Relaxed structures: P-3m1 ZrSe2(0001) on R-3m CaGa2As2(10-14)

6 cells of ZrSe2(0001) on 2 of CaGa2As2(10-14), with [11-20] along [1-210]; the film is strained by +4.8% and −3.9% in the plane and +0.4% along its normal. The learned potential PET-MAD placed the film on the substrate, for up to three pairs of terminations. DFT then relaxed up to 6 Å on each side of the interface, with the rest of the substrate held and the rest of the film rigid, and the same atoms of each slab alone.

The interface (32 As, 16 Ca, 32 Ga, 48 Se and 24 Zr atoms), relaxed in r2SCAN+rVV10:
152
Lattice="3.9761 0 0 0 18.9646 0 0 0 60.48" pbc="T T F"
Ga 1.987 3.596 7.238
As 3.975 5.048 7.221
Ga 1.987 13.078 7.238
As 3.975 14.53 7.221
As 3.974 9.4 7.339
As 3.974 18.883 7.339
Ca 1.985 7.285 7.379
Ca 1.985 16.767 7.379
Ga 1.987 1.243 7.905
Ga 1.987 10.726 7.905
Ga 0.003 5.274 9.797
Ga 0.003 14.756 9.797
As 1.99 6.713 10.292
Ca 0 8.961 10.331
As 1.99 16.195 10.292
Ca 0 18.443 10.331
As 1.99 1.693 10.442
As 1.99 11.176 10.442
Ga 0.001 3.135 10.953
Ga 0.001 12.618 10.953
Ga 1.988 6.947 12.784
Ga 1.988 16.43 12.784
As 0 8.395 13.295
As 0 17.877 13.295
Ca 1.988 1.146 13.371
As 0 3.379 13.447
Ca 1.988 10.628 13.371
As 0 12.862 13.447
Ga 1.988 4.827 13.958
Ga 1.988 14.309 13.958
Ga 0 8.614 15.797
Ga 0 18.097 15.797
As 1.988 0.58 16.308
As 1.988 10.062 16.308
Ca 0 2.813 16.384
Ca 0 12.296 16.384
As 1.988 5.047 16.46
As 1.988 14.529 16.46
Ga 0 6.494 16.971
Ga 0 15.977 16.971
Ga 1.988 0.799 18.81
Ga 1.988 10.282 18.81
As 0 2.247 19.321
As 0 11.729 19.321
Ca 1.988 4.481 19.397
Ca 1.988 13.963 19.397
As 0 6.714 19.473
As 0 16.196 19.473
Ga 1.988 8.162 19.983
Ga 1.988 17.644 19.983
Ga 0 2.467 21.823
Ga 0 11.949 21.823
As 1.988 3.914 22.334
As 1.988 13.397 22.334
Ca 0 6.148 22.41
Ca 0 15.63 22.41
As 1.988 8.381 22.486
As 1.988 17.863 22.486
Ga 0 0.346 22.996
Ga 0 9.829 22.996
Ga 1.988 4.174 24.839
Ga 1.988 13.625 24.837
As 0 5.593 25.379
As 3.976 15.044 25.352
As 3.975 0.568 25.481
Ca 1.988 7.883 25.515
As 0 10.091 25.476
Ca 1.988 17.284 25.455
Ga 1.987 2.001 25.942
Ga 1.988 11.482 26.007
Ga 0.001 6.084 27.939
Ga 3.975 15.448 27.89
As 1.987 16.837 28.342
As 1.987 2.269 28.426
As 1.989 7.43 28.397
Ga 3.975 3.715 28.527
As 1.989 11.697 28.466
Ca 3.975 0 28.62
Ga 0.001 13.144 28.802
Ca 0.001 9.427 29.286
Se 0.005 13.233 31.548
Se 0.006 0.575 31.586
Se 1.994 3.781 31.621
Se 0.005 6.927 31.639
Se 1.993 10.022 31.643
Se 1.994 16.375 31.665
Zr 0.006 2.75 33.189
Zr 1.993 5.897 33.228
Zr 1.993 12.239 33.199
Zr 0.006 15.41 33.2
Zr 1.994 18.51 33.223
Zr 0.005 9.006 33.291
Se 1.994 1.751 34.727
Se 0.005 11.259 34.727
Se 0.005 4.901 34.767
Se 1.993 8.066 34.821
Se 1.994 14.359 34.751
Se 0.006 17.557 34.773
Se 0.005 0.78 37.797
Se 1.994 3.941 37.797
Se 0.005 7.102 37.797
Se 1.994 10.263 37.797
Se 0.005 13.423 37.797
Se 1.994 16.584 37.797
Zr 0.008 2.929 39.36
Zr 1.996 6.09 39.36
Zr 0.008 9.251 39.36
Zr 1.996 12.412 39.36
Zr 0.008 15.573 39.36
Zr 1.996 18.733 39.36
Se 1.993 1.911 40.922
Se 0.005 5.072 40.922
Se 1.993 8.232 40.922
Se 0.005 11.393 40.922
Se 1.993 14.554 40.922
Se 0.005 17.715 40.922
Se 0.005 0.78 44.014
Se 1.994 3.941 44.014
Se 0.005 7.102 44.014
Se 1.994 10.263 44.014
Se 0.005 13.423 44.014
Se 1.994 16.584 44.014
Zr 0.008 2.929 45.577
Zr 1.996 6.09 45.577
Zr 0.008 9.251 45.577
Zr 1.996 12.412 45.577
Zr 0.008 15.573 45.577
Zr 1.996 18.733 45.577
Se 1.993 1.911 47.139
Se 0.005 5.072 47.139
Se 1.993 8.232 47.139
Se 0.005 11.393 47.139
Se 1.993 14.554 47.139
Se 0.005 17.715 47.139
Se 0.001 0.92 50.161
Se 1.989 4.08 50.161
Se 0.001 7.241 50.161
Se 1.989 10.402 50.161
Se 0.001 13.563 50.161
Se 1.989 16.723 50.161
Zr 3.975 3.066 51.714
Zr 1.987 6.227 51.714
Zr 3.975 9.388 51.714
Zr 1.987 12.548 51.714
Zr 3.975 15.709 51.714
Zr 1.987 18.87 51.714
Se 1.987 2.063 53.271
Se 3.975 5.224 53.271
Se 1.987 8.384 53.271
Se 3.975 11.545 53.271
Se 1.987 14.706 53.271
Se 3.975 17.867 53.271

The strained slab of P-3m1 ZrSe2(0001) alone (48 Se and 24 Zr atoms), relaxed in r2SCAN+rVV10:
72
Lattice="3.9761 0 0 0 18.9646 0 0 0 35.84" pbc="T T F"
Se 0.003 0.589 7.12
Se 1.992 3.751 7.119
Se 0.003 6.913 7.119
Se 1.991 10.073 7.122
Se 0.003 13.233 7.124
Se 1.99 16.392 7.124
Zr 0.003 2.738 8.675
Zr 1.988 5.898 8.677
Zr 3.976 9.06 8.677
Zr 1.992 12.22 8.682
Zr 0.004 15.38 8.684
Zr 1.988 18.54 8.679
Se 1.992 1.74 10.227
Se 0.003 4.9 10.227
Se 1.992 8.059 10.228
Se 0.003 11.221 10.229
Se 1.992 14.382 10.232
Se 0.003 17.544 10.233
Se 0.009 0.737 13.248
Se 1.997 3.897 13.248
Se 0.009 7.058 13.248
Se 1.997 10.219 13.248
Se 0.009 13.38 13.248
Se 1.997 16.54 13.248
Zr 0.012 2.886 14.81
Zr 2 6.047 14.81
Zr 0.012 9.207 14.81
Zr 2 12.368 14.81
Zr 0.012 15.529 14.81
Zr 2 18.69 14.81
Se 1.996 1.867 16.373
Se 0.008 5.028 16.373
Se 1.996 8.189 16.373
Se 0.008 11.35 16.373
Se 1.996 14.51 16.373
Se 0.008 17.671 16.373
Se 0.009 0.737 19.465
Se 1.997 3.897 19.465
Se 0.009 7.058 19.465
Se 1.997 10.219 19.465
Se 0.009 13.38 19.465
Se 1.997 16.54 19.465
Zr 0.012 2.886 21.028
Zr 2 6.047 21.028
Zr 0.012 9.207 21.028
Zr 2 12.368 21.028
Zr 0.012 15.529 21.028
Zr 2 18.69 21.028
Se 1.996 1.867 22.59
Se 0.008 5.028 22.59
Se 1.996 8.189 22.59
Se 0.008 11.35 22.59
Se 1.996 14.51 22.59
Se 0.008 17.671 22.59
Se 0.005 0.876 25.611
Se 1.993 4.037 25.611
Se 0.005 7.197 25.611
Se 1.993 10.358 25.611
Se 0.005 13.519 25.611
Se 1.993 16.68 25.611
Zr 0.003 3.022 27.165
Zr 1.991 6.183 27.165
Zr 0.003 9.344 27.165
Zr 1.991 12.505 27.165
Zr 0.003 15.665 27.165
Zr 1.991 18.826 27.165
Se 1.991 2.019 28.721
Se 0.003 5.18 28.721
Se 1.991 8.341 28.721
Se 0.003 11.502 28.721
Se 1.991 14.662 28.721
Se 0.003 17.823 28.721
